Relaxed structures from a DFT study of these cases:
- Ga on In's site with added H near the interface of amorphous HfO2 on amorphous In2O3
- Ga on In's site near the interface of amorphous HfO2 on amorphous In2O3

They can include metastable forms and reference structures, such as a clean host or a free molecule. Learned potentials proposed many of the starting structures, and made any amorphous part.

A periodic cell (GaHf40In51O158, charge +2), relaxed in r2SCAN:
250
Lattice="11 0 0 0 11 0 0 0 26.2338" pbc="T T T"
O 10.883 9.522 0.024
Hf 5.519 5.546 0.301
O 9.52 7.199 0.307
Hf 7.712 8.169 0.252
O 5.834 9.503 0.269
O 10.953 4.592 0.424
O 3.826 6.5 0.546
O 1.071 0.875 0.553
In 9.827 0.255 0.655
In 1.756 5.724 0.681
O 7.739 0.883 0.751
O 2.715 3.712 0.99
O 2.79 9.743 1.12
In 5.745 0.378 1.406
In 0.761 2.916 1.358
In 4.295 8.34 1.41
O 3.804 1.322 1.606
O 6.455 7.242 1.651
O 8.653 9.374 1.71
O 9.902 2.021 1.894
In 10.711 8.393 1.921
In 7.937 2.916 2.028
O 5.593 4.653 2.071
O 1.513 7.358 2.102
In 2.138 0.213 2.456
O 6.129 2.06 2.653
In 4.225 3.122 2.689
O 1.034 4.858 2.868
O 8.274 4.791 2.962
O 0.192 10.275 3.059
O 1.374 2.026 3.262
O 5.64 10.235 3.269
In 6.523 5.971 3.426
O 4.252 7.575 3.401
In 7.481 9.225 3.385
In 10.148 5.409 3.567
In 2.38 6.533 3.789
O 10.056 7.535 3.782
In 10.31 1.515 3.917
O 8.275 2.079 4.119
O 3.549 4.561 4.159
O 7.169 7.593 4.527
O 2.682 10.641 4.504
In 6.367 1.012 4.597
In 1.629 3.675 4.601
O 4.388 2.04 4.668
O 10.485 3.517 4.801
In 4.23 9.115 4.847
In 0.786 9.656 5.008
O 7.88 10.48 5.005
O 2.244 8.139 5.296
O 6.43 5.019 5.396
In 8.295 3.634 5.544
O 1.355 5.661 5.537
O 9.203 5.558 5.612
O 10.723 0.557 5.695
In 8.974 7.591 5.686
In 4.811 3.737 5.838
In 3.249 0.931 6.139
O 5.097 10.702 6.197
O 6.721 2.392 6.281
O 1.916 2.653 6.403
O 10.37 8.994 6.477
O 4.63 7.936 6.636
In 8.995 10.651 6.7
In 10.803 5.003 6.862
In 2.666 6.79 6.97
In 6.053 6.394 7.065
O 4.2 5.236 7.235
O 7.542 8.043 7.187
In 0.367 1.739 7.462
O 4.242 2.357 7.548
O 9.697 3.235 7.459
O 1.93 10.986 7.6
In 5.746 9.419 7.822
In 6.083 1.508 8.061
O 1.538 5.082 8.121
O 9.997 6.482 8.171
O 7.468 10.847 8.277
O 10.213 0.245 8.352
In 2.993 3.718 8.534
O 1.694 7.77 8.518
In 0.466 9.413 8.479
O 7.277 5.384 8.59
O 4.777 0.016 9.128
In 8.255 7.332 9.065
O 5.92 7.86 9.19
O 1.493 2.288 9.33
In 8.784 3.723 9.354
O 6.89 2.699 9.504
In 2.654 0.497 9.568
In 0.579 6.229 9.552
O 9.678 8.957 9.626
In 8.893 0.023 9.983
O 4.08 4.331 10.162
In 6.076 4.587 10.152
O 10.46 4.572 10.227
O 1.388 10.062 10.373
O 9.457 1.961 10.649
Ga 5.344 7.876 10.93
In 5.308 0.44 11.134
In 0.384 2.9 11.121
O 8.051 7.384 11.131
O 3.523 7.452 11.144
O 3.469 1.245 11.384
O 7.781 4.384 11.408
O 0.583 7.089 11.433
O 5.712 6.167 11.646
In 9.81 8.281 11.733
O 5.853 9.502 11.663
O 1.796 4.452 11.805
In 2.003 8.678 11.778
In 3.659 5.446 11.956
O 9.023 10.254 11.956
O 6.976 1.002 12.086
In 8.281 2.642 12.416
In 7.628 6.067 12.693
O 0.898 1.551 12.809
In 0.206 5.486 12.895
O 10.217 3.673 12.959
In 2.922 2.431 13.077
O 4.505 3.765 13.119
O 0.299 9.068 13.215
In 7.26 10.205 13.21
O 9.529 6.859 13.397
In 10.4 10.92 13.419
O 3.184 9.144 13.459
O 6.147 8.447 13.912
O 9.22 1.519 14.008
O 3.745 6.194 14.062
O 7.141 3.221 14.177
O 1.607 3.843 14.349
O 3.674 1.039 14.546
O 6.691 5.837 14.536
Hf 0.086 2.609 14.625
O 8.892 9.399 14.6
Hf 4.251 8.057 14.738
In 2.231 10.497 14.747
Hf 5.457 4.151 14.838
O 0.755 6.362 14.76
O 6.899 0.26 15.078
Hf 10.464 7.957 15.121
O 0.482 0.525 15.211
O 6.321 8.392 15.395
Hf 2.409 5.428 15.533
Hf 7.951 2.091 15.664
O 9.617 3.519 15.697
O 1.226 8.854 15.685
O 3.626 3.818 15.942
O 3.835 9.714 16.069
Hf 4.909 0.618 16.19
O 9.168 6.37 16.206
O 5.901 2.514 16.294
Hf 7.179 6.672 16.404
O 3.364 7.138 16.376
Hf 8.106 9.978 16.472
O 9.181 0.703 16.624
O 0.892 2.477 16.646
O 5.724 5.255 16.712
O 9.874 8.927 16.919
Hf 9.379 4.643 17.331
O 1.785 5.024 17.4
Hf 2.297 8.55 17.39
O 6.297 10.791 17.447
Hf 0.116 0.82 17.452
O 8.029 3.131 17.544
O 7.276 8.345 17.498
O 3.571 1.078 17.583
Hf 2.593 3.092 17.676
O 1.311 10.296 18.03
Hf 6.26 3.923 18.066
O 0.784 7.42 18.107
O 7.662 5.573 18.245
O 4.432 3.319 18.585
O 10.637 4.438 18.798
O 8.544 10.161 18.795
O 10.058 1.56 19.043
O 1.503 1.65 18.983
Hf 10.187 8.608 18.965
Hf 6.554 9.669 19.09
O 3.217 9.037 19.19
Hf 2.925 0.133 19.437
Hf 1.266 5.792 19.368
O 5.833 7.871 19.506
O 2.158 3.866 19.646
O 3.193 6.243 19.619
O 9.012 7.29 19.816
O 4.981 10.759 19.885
O 6.129 4.477 20.095
Hf 0.24 2.921 20.159
Hf 7.141 6.416 20.245
Hf 8.949 0.54 20.43
O 10.536 9.983 20.38
O 7.223 1.793 20.581
Hf 4.111 3.648 20.551
O 0.456 7.504 20.579
Hf 4.037 7.654 20.579
O 3.655 1.682 20.823
O 7.208 10.233 21.028
O 0.317 4.934 21.17
O 1.974 10.713 21.247
O 9.597 2.461 21.345
O 8.466 5.135 21.26
Hf 5.653 0.766 21.544
O 5.478 6.616 21.57
Hf 7.483 3.478 21.829
Hf 0.878 9.103 21.825
Hf 9.903 6.546 21.857
O 1.107 2.468 22.001
O 3.215 4.712 21.985
O 7.823 7.566 21.991
O 5.4 2.839 22.143
O 2.77 8.034 22.095
O 9.289 0.136 22.395
O 10.012 8.529 22.67
O 4.276 10.908 22.729
Hf 2.513 1.075 22.834
Hf 8.04 9.557 22.896
Hf 1.334 4.456 23.02
O 6.498 4.77 23.202
O 0.64 6.471 23.183
Hf 10.25 1.771 23.291
Hf 6.536 6.786 23.422
O 6.788 0.307 23.505
O 8.234 2.763 23.508
Hf 4.463 4.406 23.622
O 6.16 8.82 23.628
O 0.837 0.563 23.801
O 3.025 2.825 23.82
O 9.198 6.279 23.9
O 1.162 9.015 23.884
O 10.772 3.65 24.001
O 4.616 6.422 24.069
Hf 2.637 7.298 24.084
O 2.518 5.228 24.483
Hf 5.043 10.303 24.547
Hf 10.461 7.875 24.726
O 8.566 9.015 24.813
O 3.165 0.45 24.865
O 9.386 1.115 25.029
O 3.529 8.922 24.955
Hf 7.455 1.765 25.107
In 9.399 4.722 25.305
O 4.993 3.898 25.518
O 6.925 6.56 25.457
O 5.507 1.136 25.582
O 1.243 7.306 25.625
Hf 1.787 10.142 25.569
In 3.572 2.268 25.883
O 7.862 3.57 26.165

A periodic cell (GaHf40In51O158), relaxed in r2SCAN:
250
Lattice="11 0 0 0 11 0 0 0 26.2338" pbc="T T T"
O 10.913 9.514 0.029
O 9.536 7.173 0.244
Hf 7.726 8.214 0.196
O 5.901 9.52 0.205
Hf 5.522 5.563 0.29
O 0.01 4.608 0.405
In 9.861 0.267 0.604
O 1.103 0.84 0.575
O 3.876 6.567 0.602
O 7.759 0.912 0.725
In 1.803 5.754 0.652
O 2.738 3.723 0.995
O 2.861 9.674 1.157
In 5.761 0.387 1.358
In 0.785 2.937 1.412
O 3.802 1.303 1.576
In 4.451 8.376 1.561
O 6.521 7.314 1.708
O 8.703 9.374 1.651
O 9.936 2.01 1.873
In 10.711 8.36 1.932
In 7.957 2.89 2.022
O 5.59 4.676 2.066
O 1.483 7.277 2.168
In 2.168 0.16 2.472
O 6.119 2.054 2.627
In 4.211 3.117 2.664
O 1.013 4.752 2.888
O 8.226 4.704 3.129
O 5.627 10.091 3.09
O 0.236 10.185 3.095
O 1.384 1.952 3.288
In 7.502 9.115 3.301
In 6.437 5.981 3.482
O 4.314 7.471 3.504
In 10.163 5.343 3.631
O 9.931 7.446 3.724
In 2.393 6.454 3.839
In 10.309 1.412 3.898
O 8.279 1.967 4.047
O 3.512 4.547 4.157
In 6.348 0.927 4.511
O 2.723 10.501 4.475
O 4.3 2.034 4.575
In 1.607 3.594 4.648
O 7.119 7.598 4.586
O 10.45 3.42 4.775
O 7.944 10.418 4.842
In 4.312 9.016 4.979
In 0.852 9.573 5.066
In 8.259 3.597 5.407
O 6.391 5.023 5.418
O 2.294 8.023 5.377
O 1.281 5.565 5.566
O 10.754 0.438 5.669
O 9.229 5.462 5.712
In 8.923 7.485 5.684
In 4.803 3.69 5.789
O 5.148 10.769 6.016
In 3.223 0.853 6.065
O 6.675 2.399 6.14
O 1.831 2.523 6.439
O 10.374 8.832 6.447
In 9.036 10.538 6.579
O 4.707 7.95 6.777
In 10.781 4.785 6.979
In 2.628 6.66 7.044
O 4.167 5.143 7.231
In 5.995 6.265 7.201
O 7.591 7.756 7.34
O 4.236 2.282 7.414
O 9.657 2.955 7.404
In 0.35 1.482 7.534
O 1.904 10.806 7.506
In 6.007 1.239 7.735
O 7.47 10.736 7.921
O 1.572 4.909 8.126
O 10.248 6.399 8.229
In 5.912 9.168 8.178
O 10.179 10.946 8.382
In 2.936 3.467 8.493
O 7.327 4.992 8.57
In 0.37 9.085 8.557
O 1.789 7.583 8.69
O 4.692 10.835 8.854
In 8.449 6.885 9.055
O 5.73 7.331 9.237
In 8.672 3.245 9.296
O 1.51 2.028 9.367
In 2.662 0.182 9.503
O 6.636 2.191 9.528
In 0.732 5.901 9.75
O 9.61 8.677 9.712
O 10.374 4.233 9.932
In 8.701 10.627 9.953
O 4.026 4.018 10.143
In 6.016 4.321 10.104
O 6.767 9.665 10.238
O 1.345 9.856 10.389
O 9.329 1.615 10.647
In 5.664 0.433 10.708
Ga 6.1 7.634 11.008
In 0.33 2.798 11.104
O 7.95 7.037 11.099
O 3.698 0.784 11.233
O 7.753 3.995 11.275
O 1.608 4.635 11.452
O 0.416 7.051 11.454
O 5.716 5.814 11.626
In 9.638 8.146 11.828
In 3.625 5.158 11.925
In 1.874 8.587 11.926
O 3.41 7.23 12.073
O 8.866 10.099 12.114
O 6.667 0.809 12.433
In 8.171 2.298 12.39
O 5.791 8.559 12.574
In 7.732 5.547 12.703
O 1.085 1.641 12.776
O 10.173 3.628 12.842
In 3.195 1.9 12.871
O 4.47 3.473 13.022
In 0.223 5.46 12.983
O 0.142 8.943 13.316
O 9.432 6.68 13.39
O 3.109 9.293 13.526
In 7.053 9.989 13.462
In 10.222 10.762 13.614
O 9.261 1.531 14.028
Hf 4.374 7.782 13.984
O 7.167 3.297 14.093
O 3.976 5.742 14.122
O 1.467 4.093 14.251
O 6.649 5.824 14.42
Hf 0.136 2.656 14.541
O 3.769 0.991 14.637
O 8.786 9.363 14.738
Hf 5.329 4.167 14.762
O 0.732 6.463 14.826
In 2.28 10.504 14.929
O 5.986 8.354 15.094
O 6.925 0.322 15.212
O 0.498 0.568 15.163
Hf 10.427 7.963 15.217
Hf 2.423 5.495 15.521
Hf 7.956 2.228 15.647
O 9.656 3.639 15.645
O 1.121 8.949 15.773
O 3.547 3.784 15.91
O 3.301 7.338 15.948
O 9.028 6.546 16.155
Hf 6.948 6.925 16.184
Hf 4.936 0.664 16.312
O 5.909 2.649 16.275
O 3.723 9.99 16.472
O 9.223 0.861 16.635
O 0.941 2.527 16.569
O 5.632 5.408 16.618
Hf 8.144 10.136 16.611
O 9.883 9.041 17.002
Hf 9.326 4.827 17.25
Hf 2.407 8.589 17.286
Hf 0.146 0.903 17.447
O 1.885 5.147 17.42
O 7.193 8.512 17.433
O 8.021 3.298 17.483
O 6.368 0.003 17.601
O 3.652 1.295 17.721
Hf 2.594 3.16 17.671
Hf 6.232 4.104 17.981
O 1.324 10.361 18.047
O 0.802 7.479 18.107
O 7.588 5.718 18.205
O 4.4 3.596 18.553
O 10.622 4.547 18.715
O 8.556 10.226 18.837
O 10.047 1.631 19.037
O 1.47 1.723 18.964
Hf 10.271 8.682 18.985
Hf 6.55 9.717 19.116
O 3.17 9.026 19.209
Hf 1.272 5.874 19.345
Hf 2.906 0.16 19.381
O 5.831 7.905 19.492
O 2.121 3.926 19.658
O 3.219 6.249 19.665
O 9.06 7.344 19.802
O 4.937 10.738 19.918
Hf 0.213 3.019 20.121
O 6.168 4.526 20.082
Hf 7.166 6.464 20.186
Hf 8.945 0.611 20.423
O 10.563 10.068 20.41
Hf 4.099 3.752 20.524
O 7.215 1.84 20.586
O 0.496 7.587 20.602
Hf 4.044 7.705 20.574
O 3.687 1.765 20.758
O 7.193 10.292 21.038
O 0.292 5.02 21.156
O 2.012 10.783 21.231
O 9.579 2.553 21.328
O 8.461 5.212 21.266
Hf 5.619 0.837 21.505
O 5.508 6.654 21.568
Hf 7.474 3.542 21.802
Hf 9.902 6.627 21.835
Hf 0.906 9.189 21.835
O 1.098 2.554 21.976
O 3.205 4.77 22.006
O 7.845 7.65 21.966
O 5.386 2.916 22.131
O 2.796 8.087 22.108
O 9.271 0.214 22.385
O 10.039 8.603 22.674
O 4.285 10.997 22.736
Hf 2.492 1.132 22.818
Hf 8.049 9.617 22.884
Hf 1.319 4.522 23.011
O 6.51 4.8 23.225
O 0.63 6.525 23.212
Hf 10.242 1.851 23.261
Hf 6.573 6.814 23.386
O 6.805 0.34 23.527
O 8.213 2.798 23.485
Hf 4.473 4.435 23.614
O 6.187 8.848 23.623
O 0.807 0.615 23.716
O 3.025 2.86 23.828
O 9.17 6.344 23.87
O 1.197 9.065 23.89
O 10.751 3.727 23.988
O 4.638 6.446 24.071
Hf 2.676 7.337 24.071
O 2.513 5.27 24.5
Hf 5.064 10.338 24.526
Hf 10.495 7.921 24.706
O 8.612 9.078 24.806
O 3.134 0.452 24.867
O 3.577 8.945 24.927
O 9.403 1.179 25.012
Hf 7.467 1.809 25.085
In 9.416 4.826 25.338
O 4.984 3.928 25.519
O 6.922 6.596 25.462
O 5.504 1.179 25.565
O 1.305 7.391 25.642
Hf 1.854 10.085 25.633
In 3.56 2.269 25.872
O 7.887 3.622 26.177

A periodic cell (GaHf40In51O158, charge -1, net moment 1 μB), relaxed in r2SCAN:
250
Lattice="11 0 0 0 11 0 0 0 26.2338" pbc="T T T"
O 10.907 9.509 0.019
O 9.531 7.155 0.224
Hf 7.716 8.206 0.195
O 5.912 9.515 0.176
Hf 5.515 5.578 0.299
O 0.019 4.607 0.395
In 9.862 0.267 0.607
O 1.098 0.839 0.564
O 3.869 6.583 0.592
O 7.762 0.898 0.715
In 1.801 5.761 0.677
O 2.739 3.723 0.987
O 2.859 9.676 1.143
In 5.765 0.378 1.35
In 0.785 2.938 1.409
O 3.804 1.3 1.567
In 4.452 8.385 1.587
O 8.697 9.355 1.645
O 6.5 7.289 1.678
O 9.929 2.015 1.868
In 10.712 8.364 1.937
In 7.954 2.911 2.028
O 5.586 4.665 2.059
O 1.493 7.296 2.172
In 2.167 0.16 2.468
O 6.125 2.04 2.615
In 4.213 3.11 2.665
O 1.021 4.765 2.879
O 8.238 4.759 3.042
O 5.597 10.041 3.039
O 0.226 10.198 3.078
O 1.384 1.957 3.276
In 7.498 9.132 3.307
In 6.446 5.972 3.478
O 4.317 7.448 3.512
In 10.156 5.343 3.62
O 9.948 7.454 3.728
In 2.39 6.456 3.85
In 10.3 1.425 3.896
O 8.273 2.02 4.057
O 3.517 4.535 4.157
In 6.348 0.953 4.523
O 2.72 10.502 4.465
O 4.319 2.023 4.575
In 1.611 3.595 4.645
O 7.122 7.601 4.574
O 10.461 3.429 4.764
O 7.936 10.458 4.824
In 4.304 9.007 4.979
In 0.843 9.577 5.058
O 6.41 5.009 5.414
O 2.289 8.031 5.38
In 8.284 3.583 5.488
O 1.301 5.565 5.572
O 10.742 0.445 5.663
O 9.237 5.467 5.701
In 8.927 7.488 5.68
In 4.806 3.688 5.793
O 5.149 10.753 6.014
In 3.224 0.843 6.066
O 6.676 2.392 6.168
O 1.834 2.518 6.432
O 10.368 8.841 6.45
In 9.026 10.539 6.58
O 4.695 7.931 6.778
In 10.799 4.805 6.975
In 2.648 6.672 7.055
O 4.178 5.131 7.243
In 6.003 6.258 7.196
O 7.585 7.761 7.333
O 4.231 2.272 7.418
O 9.645 2.98 7.393
In 0.349 1.489 7.527
O 1.895 10.802 7.512
In 6.004 1.238 7.758
O 7.464 10.725 7.941
O 1.581 4.913 8.135
O 10.257 6.409 8.229
In 5.896 9.162 8.174
O 10.172 10.962 8.381
In 2.946 3.47 8.499
In 0.379 9.097 8.546
O 7.34 4.996 8.572
O 1.798 7.59 8.705
O 4.686 10.83 8.867
In 8.455 6.897 9.048
O 5.731 7.329 9.242
In 8.673 3.256 9.301
O 1.507 2.037 9.371
In 2.655 0.19 9.507
O 6.631 2.197 9.548
O 9.614 8.687 9.707
In 0.738 5.909 9.751
O 10.373 4.247 9.945
In 8.694 10.634 9.946
In 6.021 4.346 10.105
O 4.032 4.025 10.155
O 6.75 9.651 10.265
O 1.334 9.868 10.4
In 5.657 0.443 10.715
O 9.331 1.628 10.656
Ga 6.118 7.679 11.005
In 0.327 2.797 11.103
O 7.96 7.056 11.099
O 3.689 0.786 11.248
O 7.753 4.014 11.29
O 1.613 4.63 11.467
O 0.426 7.052 11.462
O 5.721 5.841 11.634
In 9.654 8.157 11.819
In 3.634 5.164 11.929
In 1.884 8.595 11.921
O 3.406 7.23 12.096
O 8.88 10.111 12.107
O 6.672 0.817 12.436
In 8.171 2.311 12.394
O 5.808 8.555 12.608
In 7.726 5.582 12.697
O 1.063 1.621 12.789
In 3.181 1.907 12.876
O 10.176 3.631 12.854
O 4.464 3.475 13.034
In 0.224 5.461 12.981
O 0.152 8.953 13.317
O 9.438 6.701 13.395
In 7.075 10.004 13.448
O 3.116 9.303 13.531
In 10.252 10.785 13.583
O 9.258 1.529 14.035
Hf 4.373 7.786 13.996
O 7.15 3.266 14.106
O 3.991 5.742 14.138
O 1.471 4.084 14.258
O 6.68 5.793 14.445
Hf 0.13 2.658 14.549
O 3.762 0.999 14.646
O 8.788 9.368 14.732
Hf 5.333 4.157 14.768
O 0.735 6.459 14.827
In 2.276 10.505 14.929
O 5.974 8.321 15.129
O 6.918 0.314 15.215
O 0.495 0.568 15.179
Hf 10.425 7.964 15.207
Hf 2.426 5.49 15.521
Hf 7.952 2.218 15.654
O 9.65 3.636 15.65
O 1.122 8.947 15.772
O 3.546 3.776 15.917
O 3.292 7.333 15.956
O 9.037 6.544 16.163
Hf 6.947 6.91 16.2
Hf 4.933 0.658 16.312
O 5.906 2.639 16.292
O 3.722 9.985 16.47
O 9.219 0.854 16.642
O 0.934 2.53 16.579
O 5.622 5.399 16.63
Hf 8.145 10.127 16.604
O 9.887 9.041 16.996
Hf 9.325 4.824 17.252
Hf 2.402 8.586 17.286
Hf 0.143 0.898 17.446
O 1.884 5.142 17.42
O 7.21 8.505 17.443
O 8.021 3.294 17.489
O 6.365 10.993 17.601
O 3.649 1.287 17.724
Hf 2.593 3.155 17.673
Hf 6.229 4.094 17.985
O 1.321 10.357 18.05
O 0.8 7.475 18.106
O 7.585 5.713 18.205
O 4.399 3.583 18.559
O 10.622 4.544 18.715
O 8.56 10.225 18.835
O 10.047 1.629 19.036
O 1.47 1.717 18.968
Hf 10.268 8.68 18.98
Hf 6.554 9.711 19.114
O 3.167 9.025 19.21
Hf 1.271 5.871 19.344
Hf 2.907 0.156 19.385
O 5.827 7.901 19.484
O 2.122 3.923 19.657
O 3.216 6.254 19.657
O 9.058 7.341 19.795
O 4.939 10.729 19.922
Hf 0.214 3.016 20.12
O 6.166 4.52 20.084
Hf 7.163 6.461 20.185
Hf 8.947 0.607 20.421
O 10.563 10.063 20.407
Hf 4.101 3.738 20.529
O 7.215 1.835 20.579
O 0.493 7.582 20.599
Hf 4.043 7.704 20.572
O 3.683 1.755 20.762
O 7.199 10.287 21.033
O 0.292 5.016 21.153
O 2.008 10.779 21.231
O 9.579 2.551 21.324
O 8.462 5.206 21.255
Hf 5.626 0.826 21.514
O 5.508 6.654 21.56
Hf 7.475 3.537 21.796
Hf 9.9 6.622 21.832
Hf 0.905 9.183 21.834
O 1.098 2.552 21.973
O 3.207 4.765 21.998
O 7.844 7.646 21.957
O 5.388 2.904 22.13
O 2.792 8.082 22.105
O 9.273 0.211 22.382
O 10.037 8.599 22.668
O 4.279 10.989 22.73
Hf 2.494 1.129 22.818
Hf 8.049 9.614 22.88
Hf 1.319 4.519 23.01
O 6.507 4.8 23.207
O 0.628 6.522 23.207
Hf 10.241 1.851 23.261
Hf 6.575 6.812 23.383
O 6.799 0.337 23.509
O 8.209 2.787 23.475
Hf 4.471 4.438 23.614
O 6.181 8.847 23.603
O 0.807 0.615 23.715
O 3.026 2.859 23.822
O 9.166 6.339 23.856
O 1.194 9.063 23.887
O 10.745 3.73 23.982
O 4.638 6.451 24.06
Hf 2.673 7.335 24.074
O 2.519 5.268 24.487
Hf 5.064 10.331 24.523
Hf 10.492 7.918 24.703
O 8.603 9.067 24.797
O 3.135 0.455 24.862
O 3.573 8.948 24.914
O 9.405 1.174 25.007
Hf 7.47 1.811 25.09
In 9.416 4.844 25.351
O 6.924 6.585 25.448
O 4.988 3.936 25.514
O 5.507 1.179 25.555
O 1.3 7.38 25.637
Hf 1.85 10.09 25.63
In 3.567 2.274 25.87
O 7.895 3.612 26.163

A periodic cell (GaHf40In51O158), relaxed in r2SCAN:
250
Lattice="11 0 0 0 11 0 0 0 26.2338" pbc="T T T"
O 10.913 9.517 0.035
Hf 7.724 8.208 0.222
O 5.872 9.529 0.228
Hf 5.451 5.583 0.258
O 9.527 7.202 0.286
O 10.974 4.6 0.413
In 9.847 0.258 0.614
O 1.097 0.863 0.56
O 3.807 6.586 0.595
O 7.75 0.896 0.727
In 1.742 5.766 0.74
O 2.719 3.736 0.993
O 2.829 9.715 1.141
In 5.749 0.405 1.367
In 0.772 2.928 1.387
In 4.391 8.389 1.537
O 3.793 1.324 1.581
O 6.479 7.363 1.728
O 8.673 9.396 1.682
O 9.923 2.008 1.861
In 7.954 2.898 2.012
O 5.541 4.716 2.044
In 10.681 8.406 1.954
O 1.461 7.355 2.192
In 2.151 0.19 2.469
O 6.106 2.095 2.61
In 4.193 3.14 2.671
O 1.012 4.833 2.876
O 8.238 4.748 3.036
O 0.201 10.254 3.112
O 5.621 10.176 3.153
O 1.379 2 3.275
In 7.46 9.134 3.331
In 6.487 5.971 3.437
O 4.248 7.548 3.498
In 10.138 5.393 3.616
O 9.9 7.5 3.744
In 10.297 1.427 3.882
In 2.359 6.51 3.862
O 8.261 1.99 4.048
O 3.485 4.561 4.172
In 6.333 0.956 4.517
O 2.688 10.569 4.495
O 4.327 2.035 4.597
In 1.559 3.649 4.647
O 7.083 7.588 4.593
O 10.418 3.453 4.709
O 7.892 10.427 4.901
In 4.253 9.068 4.973
In 0.812 9.646 5.096
O 6.399 5.008 5.378
O 2.252 8.09 5.389
In 8.3 3.589 5.458
O 1.245 5.622 5.573
O 10.703 0.508 5.692
O 9.209 5.514 5.681
In 8.903 7.544 5.709
In 4.782 3.725 5.792
In 3.202 0.906 6.1
O 5.104 10.743 6.114
O 6.685 2.403 6.154
O 1.822 2.586 6.425
O 10.335 8.91 6.474
In 8.98 10.595 6.634
O 4.642 7.954 6.794
In 10.736 4.96 7.029
In 6.033 6.321 7.082
In 2.622 6.737 7.059
O 4.182 5.213 7.229
O 7.521 7.872 7.298
O 4.215 2.356 7.433
O 9.624 3.111 7.399
In 0.324 1.6 7.526
O 1.872 10.89 7.54
In 6.003 1.331 7.777
O 7.409 10.762 8.024
O 1.562 5.023 8.14
In 5.774 9.301 8.082
O 10.062 6.47 8.326
O 10.126 0.106 8.387
In 2.946 3.587 8.526
O 7.256 5.183 8.57
O 1.675 7.683 8.627
In 0.342 9.25 8.578
O 4.698 10.969 8.941
In 8.252 7.155 9.172
O 1.502 2.138 9.346
In 8.684 3.465 9.327
O 5.929 7.699 9.408
In 2.664 0.313 9.541
O 6.638 2.414 9.488
In 0.674 6.034 9.74
O 9.578 8.856 9.727
O 10.446 4.313 9.962
In 8.676 10.814 10.008
In 6.017 4.481 10.12
O 4.034 4.122 10.181
O 1.372 9.958 10.395
O 9.326 1.805 10.638
O 6.767 10.169 10.717
In 5.618 0.902 10.761
In 0.35 2.84 11.108
O 8.004 7.245 11.232
O 3.571 7.368 11.246
Ga 5.463 7.71 11.199
O 3.635 1.071 11.261
O 7.782 4.224 11.293
O 1.64 4.712 11.517
O 0.481 7.13 11.479
O 5.707 5.889 11.684
In 2 8.596 11.823
In 9.719 8.26 11.857
In 3.618 5.331 11.96
O 9.01 10.26 12.111
In 8.277 2.559 12.437
O 6.642 1.244 12.51
In 7.678 5.841 12.729
O 1.059 1.665 12.779
O 10.21 3.669 12.874
O 5.768 8.541 12.876
In 3.114 2.134 12.961
In 0.238 5.49 12.991
In 7.042 10.221 12.996
O 4.464 3.65 13.1
O 0.259 9.019 13.32
O 9.521 6.755 13.459
O 3.152 9.062 13.503
In 10.203 10.766 13.715
O 9.278 1.578 14.034
O 3.932 6.054 14.095
O 7.236 3.438 14.21
O 1.55 4.03 14.257
O 6.628 5.969 14.509
O 3.686 0.952 14.564
Hf 0.166 2.64 14.559
Hf 4.53 8.029 14.603
O 8.851 9.295 14.663
In 2.233 10.408 14.747
Hf 5.418 4.235 14.796
O 0.804 6.437 14.814
O 6.916 0.278 15.088
O 0.525 0.543 15.177
Hf 10.461 7.938 15.197
Hf 2.461 5.484 15.526
O 6.253 8.428 15.543
Hf 7.959 2.135 15.635
O 9.703 3.563 15.69
O 1.194 8.878 15.759
O 3.608 3.81 15.91
O 3.86 9.728 16.068
Hf 4.943 0.585 16.172
O 9.15 6.447 16.228
O 5.91 2.551 16.25
O 3.416 7.186 16.277
Hf 7.115 6.805 16.392
Hf 8.053 9.97 16.465
O 9.179 0.71 16.583
O 0.955 2.463 16.587
O 5.712 5.307 16.687
O 9.931 9.056 16.957
Hf 9.38 4.697 17.291
Hf 2.385 8.565 17.336
Hf 0.134 0.818 17.412
O 1.843 5.056 17.403
O 8.043 3.172 17.501
O 6.291 10.752 17.471
O 3.639 1.111 17.599
Hf 2.617 3.103 17.643
O 7.502 8.344 17.678
Hf 6.266 3.963 18.016
O 1.409 10.354 17.992
O 0.812 7.458 18.114
O 7.645 5.597 18.251
O 4.442 3.378 18.564
O 10.652 4.47 18.761
O 8.559 10.249 18.838
Hf 10.181 8.621 18.946
O 10.082 1.582 19.017
O 1.515 1.675 18.957
Hf 6.599 9.666 19.113
O 3.222 9.027 19.205
Hf 1.284 5.822 19.345
Hf 2.943 0.142 19.393
O 5.833 7.867 19.51
O 2.164 3.881 19.639
O 3.224 6.23 19.64
O 9.077 7.253 19.855
O 4.989 10.753 19.889
Hf 0.259 2.947 20.123
O 6.145 4.486 20.085
Hf 7.162 6.418 20.212
Hf 8.97 0.575 20.412
O 10.573 9.989 20.358
Hf 4.115 3.679 20.525
O 7.236 1.805 20.576
O 0.501 7.516 20.6
Hf 4.051 7.659 20.586
O 3.678 1.707 20.798
O 7.207 10.252 21.052
O 0.325 4.96 21.159
O 2.003 10.727 21.238
O 9.614 2.496 21.323
O 8.46 5.156 21.283
Hf 5.651 0.782 21.517
O 5.504 6.617 21.596
Hf 7.484 3.492 21.815
Hf 9.915 6.569 21.837
Hf 0.9 9.122 21.815
O 1.118 2.49 21.985
O 3.225 4.724 21.984
O 7.839 7.604 21.977
O 5.406 2.863 22.134
O 2.794 8.03 22.12
O 9.314 0.152 22.376
O 10.035 8.549 22.668
O 4.298 10.931 22.726
Hf 2.519 1.083 22.817
Hf 8.06 9.576 22.884
Hf 1.337 4.476 23.007
O 6.518 4.762 23.233
O 0.615 6.471 23.22
Hf 10.266 1.792 23.263
Hf 6.596 6.777 23.42
O 6.814 0.308 23.518
O 8.245 2.761 23.484
Hf 4.475 4.411 23.606
O 6.196 8.812 23.648
O 0.842 0.576 23.77
O 3.035 2.83 23.817
O 9.146 6.309 23.893
O 1.183 9.018 23.891
O 10.774 3.671 23.989
O 4.664 6.412 24.132
Hf 2.666 7.305 24.101
O 2.537 5.24 24.464
Hf 5.068 10.31 24.537
Hf 10.482 7.886 24.721
O 8.608 9.053 24.814
O 3.166 0.446 24.861
O 3.558 8.933 24.938
O 9.405 1.127 25.004
Hf 7.471 1.773 25.084
In 9.412 4.753 25.303
O 4.972 3.913 25.52
O 6.923 6.579 25.5
O 5.509 1.166 25.557
O 1.272 7.327 25.644
Hf 1.828 10.116 25.592
In 3.556 2.271 25.873
O 7.894 3.572 26.153
